Relaxed surfaces of Si5O4N4 (Pmn21)

Miller indices refer to the conventional cell with roughly a = 5.6 Å, b = 6.5 Å, c = 9.2 Å. A slab's termination, or an adsorbate's site, needn't be the most stable one. Unless it was free, the lattice is the bulk crystal's, which may come from another functional.

A (100) slab (16 N, 16 O and 20 Si atoms), relaxed in r2SCAN:
52
Lattice="6.6333 0 0 0 9.171 0 0 0 25.1317" pbc="T T F"
N 3.775 4.629 6.785
O 6.087 6.293 6.827
Si 4.521 5.995 7.059
Si 0.459 6.224 8.132
O 1.259 7.679 8.07
Si 2.901 4.117 8.164
O 1.483 5.033 8.169
N 2.659 2.504 8.291
N 3.971 7.116 8.284
Si 2.673 8.081 8.653
O 6.144 6.196 9.453
Si 2.16 1.754 9.629
N 3.77 4.721 9.695
Si 4.531 6.245 9.738
N 2.835 0.075 9.785
O 0.546 1.529 9.829
O 5.204 0.418 11.142
Si 6.228 1.658 11.124
N 2.735 2.461 11.138
O 5.41 3.046 11.127
Si 3.915 3.704 11.083
N 4.097 7.134 11.138
Si 3.786 8.841 11.211
O 0.546 1.558 12.445
Si 2.17 1.674 12.538
N 3.747 4.682 12.519
N 2.886 0.096 12.613
Si 4.464 6.26 12.594
O 6.088 6.144 12.687
Si 2.847 4.255 13.92
N 2.537 2.548 13.993
O 1.429 5.003 13.99
Si 0.405 6.244 14.007
N 3.898 7.046 13.993
O 1.223 7.631 14.004
Si 2.719 8.289 14.049
N 3.798 4.661 15.346
O 6.088 6.115 15.303
N 2.863 0.135 15.437
Si 2.102 1.66 15.393
Si 4.474 6.339 15.502
O 0.49 1.61 15.679
Si 3.96 3.496 16.479
N 2.662 2.531 16.848
N 3.974 7.09 16.84
O 5.15 0.448 16.963
Si 6.174 1.638 17
Si 3.733 8.702 16.968
O 5.374 3.093 17.061
Si 2.112 1.41 18.073
N 2.858 0.043 18.347
O 0.546 1.707 18.304

A (100) slab (16 N, 16 O and 20 Si atoms), relaxed in r2SCAN with the first 20 atoms held:
52
Lattice="6.6333 0 0 0 9.171 0 0 0 24.9993" pbc="T T F"
O 5.19 0.389 11.142
Si 6.215 1.623 11.142
N 2.736 2.471 11.142
O 5.408 3.018 11.142
Si 3.932 3.699 11.142
N 4.039 7.114 11.142
Si 3.744 8.817 11.142
O 0.55 1.549 12.444
N 2.871 0.092 12.576
Si 2.17 1.676 12.56
N 3.762 4.677 12.555
Si 4.463 6.262 12.572
O 6.083 6.135 12.688
N 2.594 2.529 13.99
Si 2.889 4.231 13.99
O 1.444 4.974 13.99
Si 0.419 6.208 13.99
N 3.897 7.056 13.99
O 1.225 7.604 13.99
Si 2.701 8.285 13.99
N 2.958 0.112 6.857
Si 3.124 1.71 6.919
N 3.754 4.596 6.862
O 6.136 6.172 6.877
Si 4.562 5.97 7.101
Si 0.466 6.238 8.24
O 1.292 7.604 8.194
Si 2.765 8.324 8.221
N 2.662 2.549 8.33
Si 2.886 4.265 8.289
O 1.406 4.945 8.289
N 3.952 7.056 8.266
O 6.088 6.156 9.508
N 2.884 0.072 9.695
Si 2.169 1.649 9.728
N 3.755 4.703 9.743
Si 4.469 6.276 9.733
O 0.545 1.554 9.82
O 6.114 6.13 15.294
N 2.906 0.142 15.37
N 3.845 4.693 15.385
Si 2.186 1.735 15.527
Si 4.502 6.314 15.477
O 0.572 1.592 15.699
Si 4.113 3.465 16.503
Si 4.047 8.787 16.504
N 2.888 2.484 16.823
N 4.118 7.206 16.808
O 5.138 0.636 16.995
O 5.594 3.21 17.007
Si 6.376 1.728 17.117
O 0.613 1.517 18.404

A (111) slab (24 N, 24 O and 30 Si atoms), relaxed in r2SCAN with the first 29 atoms held:
78
Lattice="8.7428 0 0 3.7099 10.1379 0 0 0 25.1307" pbc="T T F"
O 2.252 2.855 10.406
Si 6.019 4.173 10.453
Si 5.632 1.2 10.769
N 4.422 4.356 11.113
N 5.254 7.009 11.063
Si 3.901 5.989 11.364
Si 3.372 3.061 11.566
O 7.115 4.444 11.621
N 6.953 9.177 11.638
O 6.786 0.598 11.749
N 4.28 1.618 11.747
Si 6.161 7.788 12.292
O 9.476 5.362 12.397
Si 3.785 0.283 12.715
Si 7.893 5.276 12.751
O 7.281 6.762 12.871
N 3.291 6.18 12.959
N 2.581 3.442 13.053
Si 10.383 10.113 13.245
Si 2.038 5.064 13.327
O 11.161 8.711 13.323
O 8.8 9.894 13.536
N 5.112 8.263 13.578
N 2.533 0.71 13.81
Si 3.515 7.638 13.858
O 7.78 4.52 14.185
O 7.285 1.013 14.315
Si 2.309 2.332 14.362
Si 5.632 9.497 14.678
N 7.567 6.356 6.861
N 8.655 9.098 7.047
Si 7.737 7.879 7.493
N 7.03 0.819 7.816
O 1.959 2.759 7.937
Si 7.263 5.157 7.883
N 8.216 3.76 8.003
Si 9.863 4.108 7.972
O 10.586 5.518 8.064
Si 9.746 9.681 8.179
O 4.23 7 8.466
O 10.613 8.225 8.612
Si 7.507 2.042 8.747
Si 2.633 6.87 8.836
N 6.852 8.048 8.994
N 6.197 5.303 9.15
O 2.453 0.428 9.333
Si 1.711 1.816 9.314
Si 5.607 6.943 9.37
O 8.888 1.718 9.567
N 8.83 10.076 9.696
N 6.282 2.574 9.902
Si 7.248 9.477 9.927
O 2.658 6.34 10.368
N 10.292 5.149 14.973
N 9.425 2.502 15.086
Si 8.912 4.128 15.279
Si 8.368 1.19 15.496
O 5.686 3.621 15.472
O 6.893 8.857 15.51
N 3.355 7.371 15.611
O 3.295 2.585 15.659
N 4.326 9.957 15.665
Si 2.436 6.004 16.246
Si 4.317 3.605 16.386
N 7.132 1.483 16.794
Si 6.592 3.146 16.781
N 7.98 4.304 16.812
O 3.614 4.979 16.757
Si 3.887 8.673 16.761
Si 7.033 8.581 17.087
Si 8.502 5.864 17.331
Si 10.074 10.057 17.314
N 10.037 6.249 17.428
O 8.458 9.605 17.436
O 7.42 7.041 17.504
O 5.43 8.596 17.571
O 5.233 3.16 17.734
N 11.28 9.059 17.66

A (001) slab (32 N, 32 O and 40 Si atoms), relaxed in r2SCAN with the first 52 atoms held:
104
Lattice="5.6952 0 0 0 13.2666 0 0 0 31.5303" pbc="T T F"
Si 0 2.889 11.445
Si 0 9.522 11.445
N 1.434 3.762 11.892
N 4.261 3.762 11.892
N 1.434 10.396 11.892
N 4.261 10.396 11.892
O 0 1.444 12.188
O 0 8.077 12.188
O 1.302 6.083 13.349
O 4.393 6.083 13.349
O 1.302 12.716 13.349
O 4.393 12.716 13.349
Si 0 0.419 13.423
Si 0 7.052 13.423
Si 1.418 4.463 13.476
Si 4.278 4.463 13.476
Si 1.418 11.096 13.476
Si 4.278 11.096 13.476
N 0 3.897 14.27
N 2.848 4.039 14.329
N 0 10.531 14.27
N 2.848 10.673 14.329
O 0 1.225 14.818
O 0 7.858 14.818
Si 0 2.701 15.499
Si 0 9.335 15.499
Si 2.848 3.744 16.031
Si 2.848 10.377 16.031
N 1.413 2.871 16.477
N 4.282 2.871 16.477
N 1.413 9.504 16.477
N 4.282 9.504 16.477
O 2.848 5.19 16.774
O 2.848 11.823 16.774
O 1.546 0.55 17.935
O 4.15 0.55 17.935
O 1.546 7.183 17.935
O 4.15 7.183 17.935
Si 2.848 6.215 18.008
Si 2.848 12.848 18.008
Si 1.43 2.17 18.062
Si 4.265 2.17 18.062
Si 1.43 8.804 18.062
Si 4.265 8.804 18.062
N 0 2.594 18.914
N 2.848 2.736 18.856
N 0 9.227 18.914
N 2.848 9.369 18.856
O 2.848 5.408 19.404
O 2.848 12.041 19.404
Si 2.848 3.932 20.085
Si 2.848 10.565 20.085
Si 2.849 3.715 7.269
O 2.85 5.306 7.344
Si 2.847 10.348 7.269
O 2.845 11.939 7.344
N 1.47 2.837 7.367
N 4.225 2.833 7.367
N 1.47 9.466 7.367
N 4.226 9.471 7.367
O 1.52 0.467 8.739
O 4.175 0.464 8.741
Si 2.849 6.185 8.734
O 1.521 7.098 8.741
O 4.176 7.1 8.739
Si 2.846 12.818 8.734
Si 1.423 2.09 8.9
Si 4.272 2.087 8.902
Si 1.424 8.721 8.902
Si 4.272 8.723 8.9
N 0 2.536 9.76
N 2.847 2.521 9.82
N 0 9.17 9.76
N 2.848 9.154 9.82
O 2.849 5.208 10.015
O 2.846 11.841 10.015
Si 2.848 3.833 10.898
Si 2.848 10.467 10.898
Si 5.674 2.882 20.611
Si 0.021 9.516 20.611
N 4.364 3.975 20.965
N 1.331 10.608 20.965
N 1.509 3.559 21.131
N 4.186 10.193 21.131
O 5.32 1.438 21.32
O 0.375 8.072 21.32
Si 4.468 4.695 22.534
O 1.6 5.865 22.49
Si 1.228 11.328 22.534
O 4.095 12.498 22.49
Si 5.196 0.43 22.571
Si 0.499 7.063 22.571
O 4.739 6.296 22.676
O 0.956 12.929 22.676
Si 1.605 4.222 22.75
Si 4.09 10.856 22.75
N 0.047 3.864 23.415
N 3.185 3.919 23.446
N 5.648 10.497 23.415
N 2.51 10.552 23.446
O 4.74 1.34 23.857
O 0.955 7.973 23.857
Si 4.493 2.923 24.221
Si 1.203 9.556 24.221

A (101) slab (24 N, 24 O and 30 Si atoms), relaxed in r2SCAN with the first 30 atoms held:
78
Lattice="6.6333 0 0 0 10.7954 0 0 0 28.2345" pbc="T T F"
N 3.762 1.726 11.698
N 2.871 7.123 11.698
N 4.039 4.542 11.783
N 2.594 9.939 11.783
Si 4.463 3.063 12.548
Si 2.17 8.461 12.548
O 6.083 2.894 12.58
O 0.55 8.292 12.58
Si 2.889 0.59 12.681
Si 3.744 5.988 12.681
O 1.444 1.221 13.073
O 5.19 6.619 13.073
Si 0.419 2.27 13.725
Si 6.215 7.667 13.725
N 3.762 0.212 14.135
N 2.871 5.61 14.135
N 3.897 2.99 14.172
N 2.736 8.388 14.172
O 1.225 3.455 14.461
O 5.408 8.853 14.461
O 6.083 1.52 14.792
Si 2.701 4.034 14.82
O 0.55 6.918 14.792
Si 3.932 9.431 14.82
Si 4.463 1.567 14.957
Si 2.17 6.965 14.957
N 2.871 4.119 16.536
N 3.762 9.517 16.536
N 4.039 1.537 16.622
N 2.594 6.935 16.622
N 2.8 10.113 6.845
N 2.515 2.123 6.934
N 3.961 7.557 6.918
Si 2.11 0.644 7.584
O 0.486 0.446 7.706
O 6.114 5.881 7.73
Si 3.657 8.983 7.736
Si 4.673 6.546 7.899
Si 2.595 3.21 8.097
O 1.53 4.379 8.179
O 5.105 9.599 8.256
Si 0.433 5.289 8.914
Si 6.163 10.634 8.856
N 3.722 3.212 9.348
N 2.812 8.631 9.3
N 2.633 0.641 9.352
N 3.939 6.024 9.352
O 5.383 1.059 9.597
O 1.21 6.438 9.701
O 6.081 4.465 9.902
Si 3.903 1.571 9.982
Si 2.688 7.083 9.981
O 0.488 9.913 9.966
Si 4.458 4.571 10.11
Si 2.116 9.991 10.102
Si 4.526 10.792 17.409
Si 3.835 3.034 17.491
Si 2.219 5.484 17.466
Si 2.966 8.345 17.477
O 6.146 10.593 17.527
O 0.594 5.342 17.599
O 5.262 3.652 17.938
O 1.577 8.973 18.134
N 4.205 7.866 18.485
Si 6.272 4.654 18.723
Si 0.451 9.967 18.711
N 2.973 2.591 18.979
N 2.851 5.436 19.097
N 3.924 10.627 19.075
Si 2.723 0.964 19.227
O 1.239 0.453 19.427
O 5.449 5.683 19.643
O 0.663 3.822 19.692
Si 4.078 6.601 19.687
Si 4.55 8.924 19.816
Si 2.282 3.988 19.921
O 6.138 9.353 19.855
N 4.023 7.78 20.935

A (110) slab (24 N, 24 O and 30 Si atoms), relaxed in r2SCAN:
78
Lattice="8.7428 0 0 0 9.171 0 0 0 27.2152" pbc="T T F"
O 2.99 6.388 6.982
N 7.117 4.62 7.6
N 5.389 2.327 7.853
O 0.342 6.587 7.871
Si 7.617 6.065 7.98
Si 2.009 6.372 8.148
Si 6.15 3.666 8.535
N 6.387 7.104 8.711
Si 4.291 1.726 8.829
Si 6.038 8.714 8.91
N 4.45 0.047 9.127
O 2.184 5.066 9.219
O 2.104 7.683 9.184
O 7.249 0.417 9.353
N 4.989 4.655 9.478
O 0.739 1.6 9.731
O 7.158 3.038 9.729
N 3.232 2.535 9.855
Si 3.374 4.301 9.996
Si 5.591 6.149 9.981
Si 7.916 1.71 10.121
Si 3.299 8.239 10.05
Si 2.028 1.666 10.716
N 4.3 7.031 10.739
O 6.764 6.068 11.125
N 2.626 0.127 11.221
O 7.799 1.464 11.721
N 3.237 4.643 11.729
N 1.531 2.454 12.158
Si 3.792 6.216 12.179
Si 6.68 6.173 12.75
Si 0.196 1.641 12.876
Si 2.458 3.673 12.923
Si 2.318 8.798 12.855
N 2.55 7.09 12.995
O 5.105 6.104 13.14
N 0.718 0.066 13.347
O 7.309 7.562 13.289
O 7.459 4.927 13.386
O 3.397 0.342 13.829
O 3.547 2.977 13.926
N 1.395 4.651 13.868
O 5.752 1.518 14.075
N 8.306 2.505 14.22
Si 1.917 6.227 14.339
Si 8.398 8.259 14.292
Si 8.538 4.213 14.36
Si 4.176 1.588 14.466
Si 7.064 1.631 15.036
N 0.583 7.04 15.057
N 7.619 0.057 15.486
O 3.058 6.049 15.494
N 8.231 4.712 15.994
O 4.092 1.483 16.09
N 6.557 2.446 16.476
Si 0.086 6.251 16.499
Si 2.941 6.295 17.094
Si 5.265 1.563 17.234
Si 7.558 3.653 17.165
Si 7.482 8.886 17.22
N 7.624 7.121 17.36
O 1.375 6.186 17.484
O 3.699 7.624 17.486
N 5.867 0.069 17.737
O 3.607 5.003 17.862
O 8.672 0.481 17.996
O 0.009 3.097 18.031
N 6.407 4.633 18.089
Si 4.819 4.129 18.305
Si 6.565 6.312 18.386
N 4.469 2.518 18.505
Si 4.707 8.251 18.68
Si 0.105 1.787 19.067
Si 3.239 1.479 19.235
O 1.772 2.001 19.344
N 5.467 6.913 19.363
N 3.74 0.034 19.615
O 7.866 1.803 20.233

A (010) slab (32 N, 32 O and 40 Si atoms), relaxed in r2SCAN with the first 36 atoms held:
104
Lattice="9.171 0 0 0 11.3904 0 0 0 27.6616" pbc="T T F"
N 4.494 1.434 11.847
Si 0.354 2.848 11.829
N 4.494 4.261 11.847
N 4.494 7.13 11.847
Si 0.354 8.543 11.829
N 4.494 9.956 11.847
N 2.115 0 11.983
Si 5.471 2.848 12.017
N 2.115 5.695 11.983
Si 5.471 8.543 12.017
N 2.057 2.848 12.124
N 2.057 8.543 12.124
Si 2.909 1.418 12.548
Si 2.909 4.278 12.548
Si 2.909 7.113 12.548
Si 2.909 9.973 12.548
O 8.782 2.848 13.275
O 8.782 8.543 13.275
O 6.153 2.848 13.493
O 6.153 8.543 13.493
O 3.036 1.302 14.168
O 3.036 4.393 14.168
O 3.036 6.997 14.168
O 3.036 10.088 14.168
Si 7.548 2.848 14.3
Si 7.548 8.543 14.3
Si 2.963 0 15.137
Si 2.963 5.695 15.137
O 7.622 1.546 15.269
O 7.622 4.15 15.269
O 7.622 7.241 15.269
O 7.622 9.845 15.269
O 1.567 0 15.944
O 1.567 5.695 15.944
O 4.197 0 16.162
O 4.197 5.695 16.162
O 8.295 8.543 6.216
O 3.09 0.678 7.085
O 3.09 5.017 7.085
Si 7.74 2.848 7.516
Si 7.897 8.543 7.665
Si 2.941 0.257 8.521
Si 2.941 5.438 8.521
O 7.66 1.575 8.616
O 7.66 4.12 8.616
O 7.66 7.259 8.628
O 7.66 9.827 8.628
O 1.559 0.004 9.308
O 1.559 5.691 9.308
O 4.145 5.699 9.551
O 4.145 11.387 9.551
Si 7.495 1.442 10.22
Si 7.495 4.253 10.22
Si 7.492 7.125 10.247
Si 7.492 9.96 10.247
N 6.634 0.001 10.646
N 6.634 5.694 10.646
Si 0.877 0.003 10.795
N 6.693 2.848 10.816
Si 0.877 5.692 10.795
N 6.696 8.543 10.815
Si 4.94 0.001 10.975
N 9.074 1.413 10.961
N 9.074 4.282 10.961
Si 4.94 5.695 10.975
N 9.078 7.11 10.953
N 9.078 9.975 10.953
Si 7.483 1.437 16.88
Si 7.483 4.258 16.88
Si 7.513 7.117 16.901
Si 7.513 9.968 16.901
N 6.624 0.007 17.31
N 6.627 2.848 17.343
N 6.624 5.688 17.31
Si 0.822 5.709 17.379
N 6.625 8.543 17.39
Si 0.822 11.377 17.379
Si 4.93 0.065 17.632
N 9.058 1.435 17.616
N 9.058 4.26 17.616
Si 4.93 5.63 17.632
N 9.076 7.141 17.603
N 9.076 9.945 17.603
Si 5.207 8.543 18.233
N 2.076 0.012 18.471
N 2.076 5.683 18.471
N 4.448 7.099 18.522
N 4.448 9.987 18.522
N 4.507 1.468 18.614
Si 0.199 2.848 18.609
N 4.507 4.227 18.614
Si 5.588 2.848 18.688
Si 0.222 8.543 18.742
Si 2.895 1.246 19.34
N 1.976 2.848 19.299
Si 2.895 4.449 19.34
Si 2.867 6.934 19.349
N 2.104 8.543 19.275
Si 2.867 10.152 19.349
O 8.238 2.848 19.886
O 6.736 2.848 19.961
O 8.452 8.543 19.95
O 3.189 5.701 20.493
O 3.189 11.385 20.493
